Relaxed crystal structures

CaRhSi2 (Cmcm), relaxed in r2SCAN:
{"group": "Cmcm", "cell": {"a": 4.297, "b": 17.224, "c": 3.922}, "sites": [["Ca", "4c", 0, 0.1045, 0.25], ["Rh", "4c", 0, 0.3227, 0.25], ["Si", "4c", 0, 0.4605, 0.25], ["Si", "4c", 0, 0.7536, 0.25]]}

TmNiSi2 (Cmcm), relaxed in r2SCAN:
{"group": "Cmcm", "cell": {"a": 3.899, "b": 16.421, "c": 3.906}, "sites": [["Tm", "4c", 0, 0.1058, 0.25], ["Ni", "4c", 0, 0.3242, 0.25], ["Si", "4c", 0, 0.4601, 0.25], ["Si", "4c", 0, 0.7495, 0.25]]}

BaRhBi2 (Cmcm), relaxed in r2SCAN:
{"group": "Cmcm", "cell": {"a": 5.005, "b": 19.271, "c": 5.005}, "sites": [["Ba", "4c", 0, 0.1075, 0.25], ["Rh", "4c", 0, 0.3111, 0.25], ["Bi", "4c", 0, 0.4494, 0.25], ["Bi", "4c", 0, 0.7493, 0.25]]}

SrRhAs2 (Cmcm), relaxed in r2SCAN:
{"group": "Cmcm", "cell": {"a": 4.455, "b": 16.814, "c": 4.552}, "sites": [["Sr", "4c", 0, 0.1055, 0.25], ["Rh", "4c", 0, 0.3134, 0.25], ["As", "4c", 0, 0.4583, 0.25], ["As", "4c", 0, 0.747, 0.25]]}

SrRhBi2 (Cmcm), relaxed in r2SCAN:
{"group": "Cmcm", "cell": {"a": 4.781, "b": 19.187, "c": 5.019}, "sites": [["Sr", "4c", 0, 0.1098, 0.25], ["Rh", "4c", 0, 0.3152, 0.25], ["Bi", "4c", 0, 0.4522, 0.25], ["Bi", "4c", 0, 0.7462, 0.25]]}

CaNiSn2 (Cmcm), relaxed in r2SCAN:
{"group": "Cmcm", "cell": {"a": 4.444, "b": 18.675, "c": 4.423}, "sites": [["Ca", "4c", 0, 0.1113, 0.25], ["Ni", "4c", 0, 0.3211, 0.25], ["Sn", "4c", 0, 0.4533, 0.25], ["Sn", "4c", 0, 0.7494, 0.25]]}

BaRhBi2 (Cmcm), relaxed in PBEsol:
{"group": "Cmcm", "cell": {"a": 4.901, "b": 19.12, "c": 4.963}, "sites": [["Ba", "4c", 0, 0.1094, 0.25], ["Rh", "4c", 0, 0.3136, 0.25], ["Bi", "4c", 0, 0.4514, 0.25], ["Bi", "4c", 0, 0.7489, 0.25]]}
